Relaxed structures: amorphous Ge50As18Se16Te16

A learned potential made each cell by melting and quenching, and DFT then relaxed it at 0 K.

A cell of the glass, with its volume free (18 As, 50 Ge, 16 Se and 16 Te atoms), relaxed in r2SCAN+rVV10:
100
Lattice="14.0116 0 0 0 14.0116 0 0 0 14.0116" pbc="T T T"
Ge 5.668 8.662 0.212
As 13.275 13.019 0.216
Ge 13.334 3.405 0.65
Te 3.718 10.436 0.623
As 4.437 1.887 0.675
Te 1.309 7.072 0.794
Te 8.851 1.331 0.889
As 11.002 12.5 1.216
Ge 11.89 10.222 1.53
Se 1.452 3.106 1.856
Se 0.189 10.02 2.017
As 0.66 13.967 1.962
Ge 8.518 8.515 2.06
Se 4.302 13.964 2.102
Se 11.813 3 2.477
Ge 1.838 5.323 2.616
Se 4.238 5.482 2.608
Ge 4.591 3.095 2.846
Te 7.258 10.783 2.758
Se 7.63 6.469 2.857
As 11.502 6.584 2.971
As 10.662 8.841 3.151
Ge 6.612 13.916 3.152
Ge 13.044 1.164 3.353
Ge 0.818 11.905 3.433
Ge 11.341 13.436 3.482
Te 7.096 2.75 3.658
Ge 9.528 5.23 3.878
Te 4.435 8.634 4.275
Ge 0.847 6.016 4.741
Se 12.735 11.987 4.791
Ge 3.118 12.508 4.763
Ge 8.811 11.38 4.88
Se 9.422 13.735 4.873
As 3.553 2.897 5.177
Ge 12.505 6.685 5.218
Ge 10.916 10.091 5.391
Ge 0.229 1.633 5.497
As 5.577 13.285 5.502
Ge 2.471 7.609 5.649
Ge 2.497 0.72 5.883
Ge 0.298 4.026 6.034
Ge 5.905 2.74 6.052
Se 1.028 9.479 6.086
Se 11.943 4.489 6.167
Ge 8.794 6.321 6.16
Ge 6.806 11.363 6.41
As 6.268 6.258 6.482
Ge 4.963 9.695 6.605
Ge 2.775 11.009 6.765
Se 9.416 8.502 6.941
As 6.831 0.714 6.996
Ge 12.067 8.487 7.09
Se 12.609 0.921 7.222
Ge 13.343 12.462 7.541
As 6.983 4.194 7.712
Ge 3.327 6.987 7.881
As 3.491 4.558 8.067
Te 10.945 11.432 8.144
As 5.572 7.929 8.226
As 1.135 3.961 8.323
Ge 2.864 0.486 8.427
Ge 9.879 5.466 8.44
Ge 5.272 0.759 8.879
Se 7.493 11.591 8.864
Ge 2.284 12.145 8.944
Ge 9.335 13.432 8.958
Ge 12.87 2.559 9.138
Te 9.99 2.789 9.064
Se 1.713 7.857 9.434
Ge 0.31 5.945 9.499
Te 11.873 6.844 9.63
Ge 5.881 3.007 9.733
Te 8.617 7.23 10.098
Te 0.003 12.276 10.36
Ge 5.982 12.911 10.365
As 3.947 4.26 10.497
Se 2.249 1.411 10.603
Te 4.062 11.111 10.599
Ge 13.884 0.926 10.855
As 5.586 6.116 10.873
Te 10.122 12.748 11.549
Ge 9.479 2.892 11.604
Te 0.632 4.72 11.828
Ge 7.073 3.049 11.873
Te 3.972 7.733 12.238
Ge 8.685 6.258 12.535
As 7.261 9.716 12.514
Ge 10.453 1.021 12.802
Se 10.502 4.716 12.757
Ge 6.071 13 12.893
As 6.488 5.156 12.988
Ge 3.534 12.526 12.999
Ge 12.93 1.249 13.23
Te 11.501 9.135 13.187
Ge 2.964 5.442 13.348
Ge 6.582 1.32 13.555
Ge 8.999 8.437 13.632
Ge 8.149 11.784 13.652
Ge 13.014 5.849 13.752

A cell of the glass, with its volume free (18 As, 50 Ge, 16 Se and 16 Te atoms), relaxed in r2SCAN+rVV10:
100
Lattice="13.8185 0 0 0 13.8185 0 0 0 13.8185" pbc="T T T"
Ge 5.978 3.251 0.06
Ge 9.688 5.809 0.291
Ge 11.914 9.225 0.343
Se 5.956 9.016 0.388
Ge 2.109 3.509 0.533
As 3.675 13.803 0.76
Se 10.487 3.586 1.113
As 0.432 1.871 1.231
Ge 5.488 5.368 1.174
Se 2.03 8.523 1.363
As 7.266 1.89 1.693
As 13.616 5.634 1.695
Ge 4.12 10.188 1.749
Se 6.978 11.904 1.715
Te 11.204 11.591 1.752
Ge 7.729 6.056 2.014
Ge 5.719 0.058 2.162
Te 11.524 7.203 2.199
Ge 3.406 4.802 2.279
Ge 1.918 0.356 2.536
Ge 12.777 3.375 2.734
Ge 7.077 8.404 2.681
Ge 1.782 6.582 2.898
Te 1.147 11.682 3.145
Ge 10.014 9.994 3.495
Ge 6.548 3.03 3.742
Se 4.963 7.68 3.803
Ge 8.097 11.578 3.844
Te 10.328 1.24 3.873
As 4.12 3.315 4.047
Ge 12.42 12.679 4.019
Se 7.986 4.867 4.109
As 5.071 13.502 4.512
As 2.874 0.69 4.828
As 4.522 9.818 4.892
Te 0.855 3.483 5.032
As 0.948 7.484 5.062
Ge 8.411 13.734 5.077
Te 11.028 5.447 5.365
Se 11.41 10.889 5.445
As 6.508 1.379 5.587
Ge 6.862 10.322 5.59
Ge 2.174 12.158 5.599
Se 8.007 8.169 5.709
Ge 11.153 2.853 5.796
Ge 4.038 4.627 6.144
Ge 13.508 5.655 6.282
Ge 2.739 6.728 6.562
Te 13.755 13.521 6.734
Ge 4.349 8.499 6.89
Ge 13.293 2.328 7.017
Se 9.112 2.864 7.16
Se 6.165 4.967 7.263
Ge 6.44 7.338 7.349
Ge 8.751 12.964 7.385
Ge 11.237 12.622 7.542
Te 3.236 2.697 7.803
Te 0.256 9.91 7.808
As 7.138 11.155 7.932
As 4.942 12.305 8.022
Te 10.297 8.836 8.159
Ge 9.333 4.923 8.6
Ge 0.801 3.966 8.734
Ge 13.142 7.283 8.7
Ge 4.162 10.059 8.71
Ge 8.742 1.142 8.973
Ge 11.855 10.753 9.04
Te 2.001 6.557 9.092
Te 11.321 0.913 9.571
Ge 5.268 3.112 9.565
Ge 1.965 10.284 9.722
Te 11.847 4.891 9.81
Ge 6.96 7.66 9.771
Ge 7.807 3.333 10.038
Se 2.018 12.707 9.97
As 9.324 7.955 10.422
Se 5.411 9.31 10.626
Ge 4.596 12.513 10.626
Te 1.08 2.334 10.843
Se 4.243 4.728 10.998
Se 4.936 1.141 11.126
Ge 6.238 5.976 11.493
Te 12.981 7.878 11.458
As 11.949 11.058 11.48
Te 8.154 12.382 11.451
Ge 10.693 13.162 11.588
Ge 9.57 10.109 11.652
As 0.508 13.089 11.85
Ge 1.32 9.29 11.899
Ge 12.979 3.707 12.026
As 7.752 4.169 12.375
Ge 10.692 2.686 12.653
Ge 2.475 7.363 13.052
Ge 3.885 2.114 13.172
Ge 0.785 5.334 13.184
Ge 4.957 7.028 13.325
As 1.085 11.296 13.407
As 3.544 11.601 13.449
Se 11.346 0.513 13.523
Se 9.432 9.108 13.815

A cell of the glass, with its volume free (18 As, 50 Ge, 16 Se and 16 Te atoms), relaxed in r2SCAN+rVV10:
100
Lattice="13.9029 0 0 0 13.9029 0 0 0 13.9029" pbc="T T T"
As 3.6 0.873 0.095
Se 11.535 9.862 0.288
Te 5.416 8.248 0.973
Ge 0.581 12.633 0.952
Ge 10.034 1.931 1.126
Ge 5.309 11.043 1.067
Te 9.741 13.15 1.092
Ge 1.93 2.455 1.2
Ge 8.383 6.588 1.173
Ge 1.561 9.248 1.348
Ge 12.321 3.029 1.407
Ge 4.832 4.094 1.403
As 3.129 5.909 1.495
Se 10.728 5.981 1.604
Ge 12.118 11.877 1.567
As 0.894 5.009 2.014
Ge 7.031 4.761 2.305
Te 13.887 0.972 2.36
Ge 8.225 2.626 2.721
Te 8.362 8.878 2.689
Ge 3.391 10.415 2.738
Ge 11.235 8.491 2.828
Te 6.616 0.575 2.95
Te 0.292 7.596 3.072
Te 3.702 2.626 3.379
Ge 8.617 12.749 3.568
Ge 3.728 6.502 3.816
Te 2.851 12.72 3.843
Se 11.564 11.241 3.898
Te 11.737 3.752 4.147
Ge 2.082 4.691 4.134
Ge 5.981 5.734 4.283
Ge 3.592 8.803 4.671
Ge 7.235 7.754 4.806
Ge 13.488 9.851 4.812
Ge 9.295 2.921 4.944
As 9.989 0.534 5.068
Ge 12.304 1.464 5.425
Se 11.15 7.265 5.357
Ge 1.202 11.643 5.527
Se 5.714 9.318 5.783
Se 0.671 4.258 5.956
Ge 6.494 1.342 6.136
Ge 9.003 6.904 6.346
Ge 13.879 13.602 6.259
As 8.757 11.148 6.441
As 1.938 8.455 6.459
Ge 5.97 4.837 6.576
Ge 8.45 4.504 6.72
Ge 12.052 9.08 6.841
As 4.421 2.979 6.998
Se 5.422 13.229 7.009
Ge 10.145 13.095 7.116
Se 1.622 0.778 7.605
Se 11.855 2.403 7.587
Ge 2.364 4.43 7.659
Te 2.404 10.733 7.705
Se 12.384 12.574 7.886
Ge 3.015 6.843 8.057
As 5.512 6.812 8.055
Ge 9.991 9.833 8.07
Ge 7.217 12.134 8.095
Ge 7.59 1.887 8.416
As 8.753 7.797 8.603
Te 13.058 7.704 8.842
Ge 13.72 1.637 8.978
As 8.638 4.051 9.108
As 8.815 13.784 9.066
Ge 5.195 2.619 9.409
Se 0.813 3.87 9.559
As 11.02 4.432 9.649
Se 6.51 10.507 9.698
Ge 10.714 6.894 9.816
Se 10.819 10.738 10.11
Te 5.666 5.26 10.184
As 2.416 7.83 10.167
Ge 2.775 2.629 10.625
Ge 12.415 0.606 10.94
Ge 4.069 12.276 11.092
Ge 9.866 12.773 11.147
Te 0.411 10.854 11.287
Ge 7.555 11.854 11.449
Ge 3.522 6.313 11.595
Se 6.02 13.625 11.836
As 2.456 0.371 11.864
As 10.039 7.915 12.041
Ge 10.914 4.026 12.055
Ge 6.419 8.556 12.341
Ge 0.174 13.252 12.4
Te 13.139 2.748 12.51
As 2.691 4.116 12.578
As 8.027 6.587 12.638
Te 13.807 6.806 12.599
Te 8.875 2.553 12.742
As 4.79 2.9 13.169
Ge 11.348 6.203 13.153
Se 7.8 10.376 13.297
Se 3.522 11.073 13.278
Ge 13.786 9.392 13.385
Ge 3.077 7.783 13.769

A cell of the glass, with its volume free (18 As, 50 Ge, 16 Se and 16 Te atoms), relaxed in r2SCAN+rVV10:
100
Lattice="13.8871 0 0 0 13.8871 0 0 0 13.8871" pbc="T T T"
Te 5.054 5.995 0.203
As 11.96 0.964 0.332
Se 4.332 9.523 0.372
Ge 6.597 1.733 0.481
Te 8.519 3.781 0.525
Ge 0.482 11.338 0.761
As 0.356 7.74 0.886
Te 8.499 8.832 0.947
Ge 11.949 10.681 0.943
Ge 7.111 11.094 1.003
Te 4.105 13.564 1.139
Ge 0.778 5.254 1.177
Ge 4.662 3.664 1.525
As 11.898 8.282 1.481
Ge 7.333 5.958 1.82
As 8.877 12.653 1.831
Ge 4.868 11.141 2.236
Ge 2.858 5.107 2.54
Ge 11.797 0.073 2.689
Ge 7.881 0.871 2.75
Te 12.667 4.297 2.785
Ge 1.181 8.645 3.038
Ge 10.779 11.594 3.017
Te 1.761 11.228 3.094
Se 6.234 4.199 3.506
Te 3.393 7.411 3.641
Ge 9.204 9.142 3.578
As 12.666 8.763 3.805
Te 10.177 1.753 4.028
Se 6.821 9.669 4.034
Te 0.094 0.508 4.116
Te 9.445 6.358 4.244
Ge 12.02 6.466 4.348
Se 2.272 3.647 4.543
Se 4.668 0.945 4.665
Ge 6.834 13.764 4.842
Ge 13.808 3.075 4.924
Ge 13.12 11.521 4.896
Ge 5.524 4.957 5.703
Ge 6.588 11.376 5.775
Te 3.939 11.177 5.96
Se 13.505 6.241 6.183
Te 10.628 11.963 6.19
Ge 11.182 0.715 6.447
Se 6.376 7.075 6.449
Ge 3.213 4.713 6.599
Ge 3.796 13.728 6.572
As 7.409 3.736 6.669
Ge 7.172 1.281 6.909
Ge 10.358 4.2 6.88
Se 0.365 10.821 6.945
Ge 12.901 4.093 7.129
Se 10.6 8.439 7.13
Se 1.765 0.901 7.237
Te 2.603 7.278 7.307
Ge 7.619 9.93 7.567
Se 9.237 0.654 8.133
Ge 10.278 6.347 8.248
Ge 2.743 2.94 8.317
Ge 12.302 11.365 8.255
Se 5.482 0.151 8.375
Ge 4.983 7.401 8.469
Ge 7.065 4.705 8.886
Ge 9.988 2.84 9.04
Ge 0.625 4.022 9.037
Ge 10.649 9.727 9.179
Ge 5.716 9.806 9.225
Ge 0.727 6.563 9.42
As 8.142 6.831 9.425
Te 3.324 10.871 9.357
As 8.662 11.194 9.507
Se 4.835 5.194 9.582
Se 12.729 13.241 9.723
Ge 3.82 1.366 9.952
As 11.955 6.331 10.002
Se 7.88 3.011 10.302
As 13.579 9.63 10.8
Ge 13.569 2.874 11.03
As 7.312 9.851 11.133
As 11.114 2.571 11.24
As 11.417 8.454 11.162
Ge 1.327 0.954 11.48
Ge 10.58 5.005 11.562
As 2.654 12.083 11.557
As 1.909 6.342 11.66
Ge 12.792 11.893 11.721
As 8.615 6.459 11.79
Ge 5.123 1.822 12.042
Te 8.103 0.179 12.182
Ge 6.892 4.644 12.353
Ge 1.1 8.473 12.467
Ge 6.681 11.808 12.547
Ge 4.635 13.212 12.5
Ge 0.169 4.825 12.627
As 10.693 11.158 12.742
Te 2.758 2.729 12.89
Ge 2.395 10.373 13.26
Se 11.895 5.657 13.436
As 13.885 13.491 13.392
Ge 10.075 13.304 13.692

A cell of the glass, with its volume free (18 As, 50 Ge, 16 Se and 16 Te atoms), relaxed in r2SCAN+rVV10:
100
Lattice="13.9566 0 0 0 13.9566 0 0 0 13.9566" pbc="T T T"
Ge 6.575 0.92 0.03
Ge 7.454 11.135 0.039
As 9.974 8.003 0.168
Ge 1.28 1.309 0.391
As 2.572 7.964 0.449
Te 8.507 2.635 0.502
As 5.301 10.066 0.469
Te 6.134 5.682 0.844
Te 12.945 5.933 1.196
As 10.206 13.508 1.365
Te 11.445 11.175 1.577
Ge 6.366 8.141 1.757
Ge 13.881 12.209 1.811
Ge 4.003 12.529 1.929
Se 13.395 1.694 2.029
Ge 8.13 12.33 2.063
Se 1.233 10.27 2.151
As 6.192 13.866 2.197
Te 2.733 4.204 2.275
As 8.803 8.285 2.381
Ge 2.595 6.816 2.63
Ge 13.252 8.748 2.678
Ge 0.066 4.056 2.944
Se 2.982 0.724 3.12
Te 8.951 5.778 3.201
Ge 0.398 0.064 3.719
Te 4.712 7.944 3.822
Ge 8.562 10.783 4.08
As 0.955 7.665 4.265
Se 4.201 11.64 4.345
Se 11.453 13.694 4.383
Se 5.908 3.665 4.512
Ge 6.798 0.804 4.885
Ge 3.513 3.525 4.935
Ge 6.797 5.943 4.939
Se 12.677 9.766 5.044
Ge 4.272 0.047 5.08
Ge 10.835 11.424 5.075
Ge 6.212 10.434 5.211
Ge 11.458 7.529 5.366
As 0.171 5.603 5.456
Se 7.664 12.479 5.878
Se 13.863 2.112 5.952
Te 10.068 3.13 6.035
Se 1.057 11.94 5.98
Ge 11.687 1.084 6.344
Te 9.033 8.406 6.332
Ge 2.479 5.404 6.426
As 2.607 7.92 6.916
Ge 2.687 13.471 6.899
Ge 7.928 1.835 7.016
As 12.825 6.603 7.349
Ge 7.667 5.556 7.408
Ge 13.691 10.622 7.541
Ge 11.304 11.43 7.54
Ge 5.537 10.295 7.666
Ge 1.288 1.35 7.777
Ge 0.489 8.298 8.1
Te 2.579 3.533 8.429
Se 5.451 6.212 8.375
Ge 9.706 9.743 8.443
Ge 11.431 13.694 8.418
Se 6.984 3.452 8.543
Ge 4.161 12.252 8.453
Ge 4.344 8.328 8.569
Ge 9.163 0.606 8.835
Se 5.489 0.125 9.211
Ge 9.277 6.019 9.325
As 7.436 10.601 9.3
Ge 13.717 0.124 9.389
As 10.969 4.214 9.606
Se 0.366 11.697 9.797
Se 10.592 8.047 9.915
Ge 7.506 13.038 9.961
Ge 2.767 11.519 10.338
Ge 9.564 2.378 10.427
Ge 1.036 8.044 10.549
Ge 3.268 9.122 10.679
As 7.296 8.791 10.98
Te 3.524 5.213 11.25
As 0.966 5.653 11.225
Te 7.579 5.714 11.402
Ge 13.453 0.791 11.721
Te 10.758 11.181 11.665
Ge 11.089 1.345 12.05
Ge 7.693 3.111 11.953
Te 11.485 5.227 12.012
Ge 5.144 8.836 12.277
Se 13.522 8.798 12.307
Te 5.168 2.364 12.354
Te 2.901 13.133 12.403
As 7.505 13.09 12.475
As 0.293 2.899 12.62
Ge 8.872 9.661 12.707
Ge 9.904 13.342 12.898
Ge 4.327 6.708 13.226
As 0.409 12.926 13.209
Ge 0.624 6.895 13.366
As 11.949 3.116 13.57
Ge 9.173 5.673 13.623

A cell of the glass, with its volume free (18 As, 50 Ge, 16 Se and 16 Te atoms), relaxed in r2SCAN+rVV10:
100
Lattice="13.8798 0 0 0 13.8798 0 0 0 13.8798" pbc="T T T"
Ge 13.433 10.366 0.004
Ge 9.051 9.502 0.152
As 3.418 12.642 0.174
Se 3.352 2.498 0.314
Ge 12.877 7.951 0.432
Te 10.144 12.094 0.519
Ge 1.895 0.646 0.634
Ge 12.296 2.03 0.558
Se 13.745 4.062 0.708
Ge 1.899 10.765 0.683
Se 6.815 3.454 0.997
Se 3.522 8.942 1.147
Ge 8.537 1.798 1.27
Ge 5.4 10.861 1.358
Ge 10.754 8.359 1.699
Te 6.701 13.751 1.742
As 12.403 11.673 1.877
Te 0.762 7.056 2.284
Te 10.2 5.857 2.395
Te 4.969 6.05 2.487
Ge 3.38 2.573 2.717
Ge 12.753 5.261 2.683
Te 7.417 9.5 2.727
Se 1.546 0.996 2.972
Ge 11.935 1.839 3.048
Ge 7.294 4.757 3.037
Te 1.545 11.329 3.26
Se 9.518 2.169 3.42
Ge 11.865 9.779 3.44
Ge 8.434 12.011 3.381
Ge 5.349 1.246 3.627
Ge 4.169 11.237 3.594
Ge 2.896 4.779 3.904
Ge 5.836 7.889 4.191
Se 12.249 13.724 4.349
As 13.18 3.543 4.391
Ge 0.238 8.993 4.435
Ge 6.327 3.227 4.91
As 4.523 13.271 5.029
Se 10.467 10.889 5.122
As 4.124 9.312 5.199
Ge 6.744 12.294 5.239
Se 7.324 6.669 5.564
Se 4.241 4.042 5.812
As 1.184 1.824 6.098
As 11.303 3.186 6.085
Ge 12.676 1.141 6.349
Te 11.93 7.421 6.337
As 6.11 10.169 6.35
Ge 9.996 9.176 6.793
As 7.566 3.561 7.063
Ge 13.803 9.388 7.061
Te 2.323 11.448 7.22
Ge 7.68 8.221 7.41
Te 8.018 13.026 7.426
Ge 2.168 0.191 7.715
Ge 9.023 1.705 7.704
As 4.493 1.079 7.771
Te 1.01 3.838 7.789
Se 1.649 7.824 7.847
Ge 4.719 10.881 8.221
Ge 12.244 3.923 8.256
As 12.161 13.799 8.378
Te 4.603 6.389 8.708
Ge 5.707 13.082 8.752
As 10.388 10.505 8.902
Ge 6.022 4.039 8.995
Ge 11.831 6.353 9.056
Se 9.265 6.525 9.076
Ge 12.84 10.205 9.245
Ge 0.493 13.861 9.484
As 4.113 2.515 9.734
Ge 4.954 8.846 9.659
Ge 12.063 1.958 9.889
Ge 8.47 1.489 10.173
Ge 1.543 7.815 10.242
Ge 9.385 8.669 10.184
As 0.626 11.635 10.439
Ge 6.719 13.768 10.823
Se 13.284 8.527 10.943
Ge 7.049 9.227 10.89
As 0.416 1.867 11.058
Te 7.461 3.713 11.228
As 3.147 9.4 11.245
As 1.453 5.538 11.313
Ge 10.434 0.969 11.486
Te 3.295 13.109 11.487
Se 11.51 4.898 11.573
Ge 10.575 12.267 11.674
As 4.979 1.324 11.764
Te 6.997 11.517 12.249
Se 10.44 8.429 12.285
Ge 12.997 12.177 12.251
Ge 13.271 5.901 12.81
Te 6.625 7.498 12.838
Ge 4.043 7.861 12.866
Se 3.153 5.645 12.956
Ge 13.779 0.534 13.079
Ge 9.434 4.949 13.104
Ge 10.131 2.486 13.376
